Relaxed structures: I4/mmm SrGa4(101) on P-62m SrP(10-10)

4 cells of SrGa4(101) on 2 of SrP(10-10), with [11-1] along [0001]; the film is strained by −1.8% and −2.6% in the plane and +2.5% along its normal. The learned potential PET-MAD placed the film on the substrate, for up to three pairs of terminations. DFT then relaxed up to 6 Å on each side of the interface, with the rest of the substrate held and the rest of the film rigid, and the same atoms of each slab alone.

The interface (48 Ga, 48 P and 60 Sr atoms), relaxed in r2SCAN+rVV10:
156
Lattice="6.0269 0 0 0 16.1094 0 0 0 51.84" pbc="T T F"
Sr 3.014 5.834 6.501
Sr 3.014 13.889 6.501
P 1.116 8.027 6.693
P 4.909 8.034 6.692
P 1.116 16.081 6.693
P 4.909 16.089 6.692
Sr 0.001 2.644 6.788
Sr 0.001 10.699 6.788
P 1.879 4.026 8.817
P 4.147 4.023 8.816
P 1.879 12.08 8.817
P 4.147 12.077 8.816
Sr 3.013 1.116 8.893
Sr 3.013 9.171 8.893
Sr 6.025 6.464 8.971
Sr 6.025 14.519 8.971
Sr 0 2.801 11.035
Sr 0 10.855 11.035
P 1.154 0 11.236
P 4.873 0 11.236
P 1.154 8.055 11.236
P 4.873 8.055 11.236
Sr 3.013 5.479 11.425
Sr 3.013 13.534 11.425
Sr 3.013 1.452 13.371
Sr 3.013 9.507 13.371
P 1.154 4.027 13.561
P 4.873 4.027 13.561
P 1.154 12.082 13.561
P 4.873 12.082 13.561
Sr 0 6.828 13.761
Sr 0 14.883 13.761
P 1.892 0 15.886
P 4.135 0 15.886
Sr 0 2.453 15.886
Sr 3.013 5.151 15.886
P 1.892 8.055 15.886
P 4.135 8.055 15.886
Sr 0 10.508 15.886
Sr 3.013 13.205 15.886
Sr 0 6.828 18.011
Sr 0 14.883 18.011
P 1.154 4.027 18.211
P 4.873 4.027 18.211
P 1.154 12.082 18.211
P 4.873 12.082 18.211
Sr 3.013 1.452 18.401
Sr 3.013 9.507 18.401
Sr 3.013 5.479 20.347
Sr 3.013 13.534 20.347
P 1.154 0 20.537
P 4.873 0 20.537
P 1.154 8.055 20.537
P 4.873 8.055 20.537
Sr 0 2.801 20.737
Sr 0 10.855 20.737
Sr 3.013 1.123 22.862
P 1.892 4.027 22.862
P 4.135 4.027 22.862
Sr 0 6.481 22.862
Sr 3.013 9.178 22.862
P 1.892 12.082 22.862
P 4.135 12.082 22.862
Sr 0 14.535 22.862
Sr 0 2.801 24.986
Sr 0 10.855 24.986
P 1.154 0 25.187
P 4.873 0 25.187
P 1.154 8.055 25.187
P 4.873 8.055 25.187
Sr 3.013 5.479 25.377
Sr 3.013 13.534 25.377
Sr 3.013 1.452 27.322
Sr 3.013 9.507 27.322
P 1.154 4.027 27.512
P 4.873 4.027 27.512
P 1.154 12.082 27.512
P 4.873 12.082 27.512
Sr 0.011 6.81 27.668
Sr 6.018 14.884 27.768
Sr 0.035 10.472 29.748
Sr 5.995 2.373 29.794
Sr 2.991 5.148 29.784
P 4.157 8.036 29.751
P 1.921 8.063 29.798
P 1.861 0.01 29.926
P 4.119 0.011 29.928
Sr 3.024 13.281 29.91
Sr 6.022 6.777 31.741
P 4.81 4.047 31.994
P 1.04 4.082 32.034
P 4.948 12.066 32.02
P 1.147 12.025 32.103
Sr 3.205 9.587 32.209
Sr 0.044 14.852 32.316
Sr 2.877 1.608 32.407
Ga 3.29 15.077 34.15
Ga 4.066 12.632 34.241
Ga 4.995 3.305 34.282
Ga 1.821 11.467 34.312
Ga 1.035 4.8 34.434
Ga 0.267 7.27 34.622
Ga 5.159 0.776 34.68
Ga 2.003 8.95 34.924
Ga 1.358 0.014 35.431
Ga 4.194 8.105 35.566
Ga 2.963 4.064 35.727
Ga 5.908 12.102 35.782
Ga 4.915 5.638 36.24
Ga 1.934 13.685 36.166
Ga 3.304 1.534 36.251
Ga 0.127 9.587 36.443
Sr 0.311 2.732 37.216
Sr 3.264 10.831 37.265
Sr 4.846 14.829 37.282
Sr 1.849 6.723 37.402
Ga 1.779 15.972 38.225
Ga 3.314 3.858 38.292
Ga 4.784 7.917 38.261
Ga 0.302 11.937 38.334
Ga 2.263 13.518 38.82
Ga 3.736 1.401 38.895
Ga 5.256 5.438 38.862
Ga 0.723 9.456 38.956
Ga 5.893 0.616 39.822
Ga 1.373 4.643 39.822
Ga 2.88 8.67 39.822
Ga 4.387 12.698 39.822
Ga 1.799 2.175 40.426
Ga 3.306 6.203 40.426
Ga 4.813 10.23 40.426
Ga 0.293 14.257 40.426
Sr 4.773 3.322 41.438
Sr 0.253 7.349 41.438
Sr 1.76 11.377 41.438
Sr 3.266 15.404 41.438
Ga 0.179 0.462 42.431
Ga 1.686 4.489 42.431
Ga 3.192 8.517 42.431
Ga 4.699 12.544 42.431
Ga 2.144 2.015 43.034
Ga 3.651 6.043 43.034
Ga 5.158 10.07 43.034
Ga 0.638 14.098 43.034
Ga 4.348 1.192 44.05
Ga 5.855 5.219 44.05
Ga 1.335 9.246 44.05
Ga 2.841 13.274 44.05
Ga 0.172 2.789 44.787
Ga 1.679 6.816 44.787
Ga 3.186 10.844 44.787
Ga 4.692 14.871 44.787
Sr 3.114 3.962 45.36
Sr 4.621 7.989 45.36
Sr 0.101 12.017 45.36
Sr 1.608 16.044 45.36

The strained slab of I4/mmm SrGa4(101) alone (48 Ga and 12 Sr atoms), relaxed in r2SCAN+rVV10:
60
Lattice="6.0269 0 0 0 16.1094 0 0 0 25.6" pbc="T T F"
Ga 4.822 3.295 7.241
Ga 0.302 7.323 7.241
Ga 1.809 11.35 7.241
Ga 3.316 15.377 7.242
Ga 5.13 0.885 7.659
Ga 0.609 4.913 7.66
Ga 2.116 8.94 7.659
Ga 3.624 12.967 7.659
Ga 1.288 0.054 8.483
Ga 2.794 4.081 8.482
Ga 4.301 8.109 8.482
Ga 5.809 12.136 8.483
Ga 3.245 1.617 9.316
Ga 4.751 5.644 9.316
Ga 0.231 9.671 9.316
Ga 1.738 13.699 9.315
Sr 0.271 2.75 10.318
Sr 1.778 6.777 10.318
Sr 3.284 10.805 10.318
Sr 4.792 14.832 10.318
Ga 3.261 3.901 11.204
Ga 4.767 7.928 11.204
Ga 0.247 11.955 11.205
Ga 1.754 15.983 11.205
Ga 3.688 1.437 11.914
Ga 5.195 5.464 11.915
Ga 0.675 9.491 11.915
Ga 2.181 13.519 11.914
Ga 5.859 0.633 12.812
Ga 1.339 4.661 12.812
Ga 2.846 8.688 12.812
Ga 4.353 12.715 12.812
Ga 1.766 2.193 13.416
Ga 3.272 6.221 13.416
Ga 4.779 10.248 13.416
Ga 0.259 14.275 13.416
Sr 4.739 3.34 14.428
Sr 0.219 7.367 14.428
Sr 1.726 11.394 14.428
Sr 3.232 15.422 14.428
Ga 0.145 0.48 15.421
Ga 1.652 4.507 15.421
Ga 3.158 8.534 15.421
Ga 4.665 12.562 15.421
Ga 2.111 2.033 16.024
Ga 3.617 6.061 16.024
Ga 5.124 10.088 16.024
Ga 0.604 14.115 16.024
Ga 4.314 1.21 17.041
Ga 5.821 5.237 17.041
Ga 1.301 9.264 17.041
Ga 2.807 13.292 17.041
Ga 0.139 2.807 17.777
Ga 1.645 6.834 17.777
Ga 3.152 10.862 17.777
Ga 4.659 14.889 17.777
Sr 3.081 3.98 18.351
Sr 4.587 8.007 18.351
Sr 0.067 12.034 18.351
Sr 1.574 16.062 18.351

The interface (48 Ga, 48 P and 60 Sr atoms), relaxed in r2SCAN+rVV10:
156
Lattice="6.0269 0 0 0 16.1094 0 0 0 53.76" pbc="T T F"
Sr 3.014 5.834 7.239
Sr 3.014 13.889 7.239
P 1.116 8.027 7.431
P 4.909 8.034 7.429
P 1.116 16.081 7.431
P 4.909 16.089 7.429
Sr 0.001 2.644 7.526
Sr 0.001 10.699 7.526
Sr 3.013 1.116 9.631
P 1.879 4.026 9.555
P 4.147 4.023 9.554
Sr 3.013 9.171 9.631
P 1.879 12.08 9.555
P 4.147 12.077 9.554
Sr 6.025 6.464 9.709
Sr 6.025 14.519 9.709
Sr 0 2.801 11.773
Sr 0 10.855 11.773
P 1.154 0 11.973
P 4.873 0 11.973
P 1.154 8.055 11.973
P 4.873 8.055 11.973
Sr 3.013 5.479 12.163
Sr 3.013 13.534 12.163
Sr 3.013 1.452 14.109
Sr 3.013 9.507 14.109
P 1.154 4.027 14.299
P 4.873 4.027 14.299
P 1.154 12.082 14.299
P 4.873 12.082 14.299
Sr 0 6.828 14.499
Sr 0 14.883 14.499
P 1.892 0 16.624
P 4.135 0 16.624
Sr 0 2.453 16.624
Sr 3.013 5.151 16.624
P 1.892 8.055 16.624
P 4.135 8.055 16.624
Sr 0 10.508 16.624
Sr 3.013 13.205 16.624
Sr 0 6.828 18.748
Sr 0 14.883 18.748
P 1.154 4.027 18.949
P 4.873 4.027 18.949
P 1.154 12.082 18.949
P 4.873 12.082 18.949
Sr 3.013 1.452 19.139
Sr 3.013 9.507 19.139
Sr 3.013 5.479 21.084
Sr 3.013 13.534 21.084
P 1.154 0 21.274
P 4.873 0 21.274
P 1.154 8.055 21.274
P 4.873 8.055 21.274
Sr 0 2.801 21.475
Sr 0 10.855 21.475
Sr 3.013 1.123 23.599
P 1.892 4.027 23.599
P 4.135 4.027 23.599
Sr 0 6.481 23.599
Sr 3.013 9.178 23.599
P 1.892 12.082 23.599
P 4.135 12.082 23.599
Sr 0 14.535 23.599
Sr 0 2.801 25.724
Sr 0 10.855 25.724
P 1.154 0 25.925
P 4.873 0 25.925
P 1.154 8.055 25.925
P 4.873 8.055 25.925
Sr 3.013 5.479 26.114
Sr 3.013 13.534 26.114
Sr 3.013 1.452 28.06
Sr 3.013 9.507 28.06
P 1.154 4.027 28.25
P 4.873 4.027 28.25
P 1.154 12.082 28.25
P 4.873 12.082 28.25
Sr 0.012 6.829 28.45
Sr 6.016 14.867 28.46
Sr 5.994 2.4 30.491
Sr 0.011 10.472 30.54
Sr 3.049 5.199 30.564
P 1.919 8.083 30.6
P 4.16 8.074 30.58
Sr 2.966 13.236 30.594
P 1.868 16.087 30.573
P 4.133 16.087 30.582
Sr 0.04 6.758 32.631
P 1.09 4 32.691
P 4.825 12.151 32.69
Sr 3.022 1.722 32.803
P 4.896 4.066 32.861
Sr 0.03 14.907 32.928
P 1.012 12.033 32.965
Sr 3.061 9.573 33.118
Ga 1.869 4.393 34.887
Ga 4.551 12.258 35.108
Ga 5.844 8.351 35.232
Ga 0.612 10.742 35.198
Ga 2.602 16.098 35.239
Ga 1.883 6.833 35.534
Ga 3.208 2.466 35.847
Ga 4.657 14.71 35.811
Sr 4.721 5.429 36.424
Sr 1.569 13.432 36.633
Sr 0.09 1.404 36.717
Sr 3.255 9.513 36.89
Ga 1.581 4.265 37.599
Ga 3.099 0.255 37.765
Ga 0.168 8.306 37.761
Ga 4.57 12.393 37.774
Ga 2.145 6.719 38.205
Ga 0.525 10.797 38.222
Ga 3.575 2.786 38.338
Ga 5.091 14.849 38.352
Ga 5.713 3.574 39.245
Ga 4.228 7.532 39.271
Ga 2.635 11.596 39.288
Ga 1.193 15.604 39.293
Ga 1.618 1.991 39.825
Ga 0.191 6.029 39.785
Ga 4.654 10.047 39.849
Ga 3.15 14.054 39.827
Sr 4.633 0.842 40.858
Sr 3.127 4.87 40.858
Sr 1.62 8.897 40.858
Sr 0.113 12.924 40.858
Ga 0.062 3.709 41.867
Ga 4.582 7.737 41.867
Ga 3.075 11.764 41.867
Ga 1.568 15.791 41.867
Ga 2.02 2.154 42.458
Ga 0.513 6.182 42.458
Ga 5.033 10.209 42.458
Ga 3.526 14.236 42.458
Ga 4.15 2.948 43.408
Ga 2.643 6.976 43.408
Ga 1.137 11.003 43.408
Ga 5.657 15.03 43.408
Ga 0.087 1.398 43.963
Ga 4.607 5.425 43.963
Ga 3.1 9.452 43.963
Ga 1.594 13.48 43.963
Sr 3.128 0.271 45.138
Sr 1.621 4.299 45.138
Sr 0.114 8.326 45.138
Sr 4.635 12.353 45.138
Ga 4.541 3.123 46.126
Ga 3.034 7.151 46.126
Ga 1.527 11.178 46.126
Ga 0.021 15.205 46.126
Ga 0.391 1.53 46.548
Ga 4.912 5.558 46.548
Ga 3.405 9.585 46.548
Ga 1.898 13.612 46.548

The strained slab of I4/mmm SrGa4(101) alone (48 Ga and 12 Sr atoms), relaxed in r2SCAN+rVV10:
60
Lattice="6.0269 0 0 0 16.1094 0 0 0 25.6" pbc="T T F"
Ga 2.893 0.166 7.153
Ga 1.399 4.197 7.161
Ga 5.918 8.225 7.161
Ga 4.406 12.252 7.159
Ga 3.267 2.597 7.414
Ga 1.762 6.629 7.411
Ga 0.252 10.658 7.412
Ga 4.769 14.685 7.414
Sr 0.129 1.413 8.549
Sr 1.634 13.496 8.548
Sr 4.65 5.44 8.55
Sr 3.143 9.469 8.55
Ga 3.087 0.254 9.74
Ga 1.579 4.28 9.747
Ga 0.072 8.309 9.748
Ga 4.592 12.337 9.745
Ga 3.551 2.731 10.155
Ga 2.044 6.758 10.153
Ga 0.537 10.786 10.154
Ga 5.059 14.814 10.156
Ga 5.657 3.505 11.186
Ga 4.15 7.532 11.185
Ga 2.644 11.559 11.185
Ga 1.14 15.588 11.184
Ga 1.609 1.96 11.737
Ga 0.103 5.988 11.738
Ga 4.623 10.014 11.738
Ga 3.117 14.041 11.737
Sr 4.585 0.809 12.776
Sr 3.078 4.837 12.776
Sr 1.571 8.864 12.776
Sr 0.065 12.891 12.776
Ga 0.013 3.676 13.786
Ga 4.533 7.704 13.786
Ga 3.026 11.731 13.786
Ga 1.52 15.758 13.786
Ga 1.971 2.121 14.376
Ga 0.464 6.149 14.376
Ga 4.984 10.176 14.376
Ga 3.478 14.203 14.376
Ga 4.101 2.915 15.327
Ga 2.595 6.942 15.327
Ga 1.088 10.97 15.327
Ga 5.608 14.997 15.327
Ga 0.038 1.365 15.881
Ga 4.559 5.392 15.881
Ga 3.052 9.419 15.881
Ga 1.545 13.447 15.881
Sr 3.079 0.238 17.056
Sr 1.572 4.266 17.056
Sr 0.066 8.293 17.056
Sr 4.586 12.32 17.056
Ga 4.492 3.09 18.045
Ga 2.985 7.117 18.045
Ga 1.479 11.145 18.045
Ga 5.999 15.172 18.045
Ga 0.343 1.497 18.467
Ga 4.863 5.524 18.467
Ga 3.356 9.552 18.467
Ga 1.85 13.579 18.467

The interface (48 Ga, 48 P and 60 Sr atoms), relaxed in r2SCAN+rVV10:
156
Lattice="6.0269 0 0 0 16.1094 0 0 0 53.76" pbc="T T F"
Sr 3.014 5.834 7.255
Sr 3.014 13.889 7.255
P 1.116 8.027 7.447
P 4.909 8.034 7.446
P 1.116 16.081 7.447
P 4.909 16.089 7.446
Sr 0.001 2.644 7.543
Sr 0.001 10.699 7.543
Sr 3.013 1.116 9.648
P 1.879 4.026 9.571
P 4.147 4.023 9.57
Sr 3.013 9.171 9.648
P 1.879 12.08 9.571
P 4.147 12.077 9.57
Sr 6.025 6.464 9.726
Sr 6.025 14.519 9.726
Sr 0 2.801 11.789
Sr 0 10.855 11.789
P 1.154 0 11.99
P 4.873 0 11.99
P 1.154 8.055 11.99
P 4.873 8.055 11.99
Sr 3.013 5.479 12.18
Sr 3.013 13.534 12.18
Sr 3.013 1.452 14.125
Sr 3.013 9.507 14.125
P 1.154 4.027 14.315
P 4.873 4.027 14.315
P 1.154 12.082 14.315
P 4.873 12.082 14.315
Sr 0 6.828 14.516
Sr 0 14.883 14.516
P 1.892 0 16.64
P 4.135 0 16.64
Sr 0 2.453 16.64
Sr 3.013 5.151 16.64
P 1.892 8.055 16.64
P 4.135 8.055 16.64
Sr 0 10.508 16.64
Sr 3.013 13.205 16.64
Sr 0 6.828 18.765
Sr 0 14.883 18.765
P 1.154 4.027 18.965
P 4.873 4.027 18.965
P 1.154 12.082 18.965
P 4.873 12.082 18.965
Sr 3.013 1.452 19.155
Sr 3.013 9.507 19.155
Sr 3.013 5.479 21.101
Sr 3.013 13.534 21.101
P 1.154 0 21.291
P 4.873 0 21.291
P 1.154 8.055 21.291
P 4.873 8.055 21.291
Sr 0 2.801 21.491
Sr 0 10.855 21.491
Sr 3.013 1.123 23.616
P 1.892 4.027 23.616
P 4.135 4.027 23.616
Sr 0 6.481 23.616
Sr 3.013 9.178 23.616
P 1.892 12.082 23.616
P 4.135 12.082 23.616
Sr 0 14.535 23.616
Sr 0 2.801 25.741
Sr 0 10.855 25.741
P 1.154 0 25.941
P 4.873 0 25.941
P 1.154 8.055 25.941
P 4.873 8.055 25.941
Sr 3.013 5.479 26.131
Sr 3.013 13.534 26.131
Sr 3.013 1.452 28.076
Sr 3.013 9.507 28.076
P 1.154 4.027 28.266
P 4.873 4.027 28.266
P 1.154 12.082 28.266
P 4.873 12.082 28.266
Sr 6.003 6.811 28.434
Sr 0.014 14.877 28.497
Sr 0.091 2.42 30.535
P 1.864 8.047 30.466
Sr 5.923 10.531 30.544
Sr 3.048 5.158 30.593
P 4.101 8.084 30.623
Sr 2.95 13.215 30.64
P 4.172 16.073 30.611
P 1.92 0.006 30.73
Sr 0.125 6.831 32.551
P 5.011 4.18 32.652
P 1.015 12.155 32.795
Sr 3.353 1.774 32.933
Sr 2.646 9.696 32.855
Sr 5.862 14.801 32.904
P 1.194 3.898 32.967
P 4.805 11.855 33.083
Sr 2.867 13.19 35.21
Sr 1.178 1.427 35.498
Sr 5.818 5.062 35.46
Sr 4.729 9.469 35.497
Ga 1.487 8.075 35.604
Ga 4.255 0.096 35.698
Ga 5.882 12.246 36.221
Ga 2.777 4.137 36.279
Ga 3.18 6.587 36.749
Ga 1.662 10.484 36.719
Ga 0.103 14.683 36.674
Ga 4.524 2.426 36.867
Ga 5.49 7.359 37.645
Ga 2.402 15.43 37.552
Ga 3.84 11.414 37.711
Ga 0.774 3.329 37.82
Ga 1.331 5.793 38.433
Ga 5.834 9.847 38.449
Ga 4.303 13.875 38.37
Ga 2.714 1.752 38.48
Sr 2.788 8.682 39.342
Sr 5.765 0.596 39.367
Sr 4.29 4.691 39.429
Sr 1.29 12.74 39.384
Ga 5.788 7.556 40.341
Ga 4.266 11.583 40.345
Ga 2.755 15.606 40.309
Ga 1.254 3.525 40.391
Ga 3.198 1.968 41.011
Ga 1.692 5.995 41.011
Ga 0.185 10.022 41.011
Ga 4.705 14.05 41.011
Ga 5.366 2.77 41.892
Ga 3.859 6.797 41.892
Ga 2.352 10.825 41.892
Ga 0.846 14.852 41.892
Ga 1.271 1.208 42.607
Ga 5.791 5.235 42.607
Ga 4.284 9.262 42.607
Ga 2.778 13.29 42.607
Sr 4.242 0.051 43.505
Sr 2.735 4.078 43.505
Sr 1.228 8.105 43.505
Sr 5.749 12.133 43.505
Ga 5.79 2.954 44.501
Ga 4.284 6.981 44.501
Ga 2.777 11.009 44.501
Ga 1.27 15.036 44.501
Ga 1.713 1.397 45.342
Ga 0.206 5.424 45.342
Ga 4.726 9.451 45.342
Ga 3.219 13.479 45.342
Ga 3.898 2.215 46.124
Ga 2.391 6.243 46.124
Ga 0.885 10.27 46.124
Ga 5.405 14.297 46.124
Ga 5.72 0.603 46.57
Ga 4.214 4.63 46.57
Ga 2.707 8.658 46.57
Ga 1.2 12.685 46.57

The strained slab of I4/mmm SrGa4(101) alone (48 Ga and 12 Sr atoms), relaxed in r2SCAN+rVV10:
60
Lattice="6.0269 0 0 0 16.1094 0 0 0 25.6" pbc="T T F"
Sr 1.393 1.301 7.233
Sr 5.914 5.328 7.233
Sr 4.407 9.356 7.233
Sr 2.901 13.383 7.233
Ga 4.316 0.118 7.847
Ga 2.81 4.145 7.846
Ga 1.303 8.173 7.848
Ga 5.823 12.2 7.846
Ga 4.656 2.549 8.58
Ga 3.149 6.576 8.58
Ga 1.643 10.604 8.581
Ga 0.135 14.631 8.579
Ga 0.828 3.373 9.548
Ga 5.348 7.401 9.548
Ga 3.842 11.428 9.548
Ga 2.335 15.455 9.548
Ga 2.786 1.818 10.191
Ga 1.279 5.846 10.191
Ga 5.799 9.872 10.191
Ga 4.292 13.901 10.191
Sr 5.758 0.654 11.178
Sr 4.251 4.681 11.178
Sr 2.745 8.709 11.178
Sr 1.237 12.736 11.177
Ga 1.211 3.532 12.181
Ga 5.731 7.56 12.181
Ga 4.224 11.587 12.181
Ga 2.718 15.614 12.181
Ga 3.144 1.97 12.798
Ga 1.637 5.997 12.798
Ga 0.13 10.024 12.798
Ga 4.65 14.052 12.798
Ga 5.311 2.772 13.679
Ga 3.805 6.8 13.679
Ga 2.298 10.827 13.679
Ga 0.791 14.854 13.679
Ga 1.216 1.21 14.395
Ga 5.737 5.237 14.395
Ga 4.23 9.265 14.395
Ga 2.723 13.292 14.395
Sr 4.187 0.053 15.293
Sr 2.681 4.08 15.293
Sr 1.174 8.108 15.293
Sr 5.694 12.135 15.293
Ga 5.736 2.956 16.288
Ga 4.229 6.984 16.288
Ga 2.722 11.011 16.288
Ga 1.216 15.038 16.288
Ga 1.658 1.399 17.129
Ga 0.151 5.426 17.129
Ga 4.671 9.454 17.129
Ga 3.165 13.481 17.129
Ga 3.844 2.217 17.911
Ga 2.337 6.245 17.911
Ga 0.83 10.272 17.911
Ga 5.35 14.3 17.911
Ga 5.666 0.605 18.358
Ga 4.159 4.633 18.358
Ga 2.652 8.66 18.358
Ga 1.146 12.687 18.358
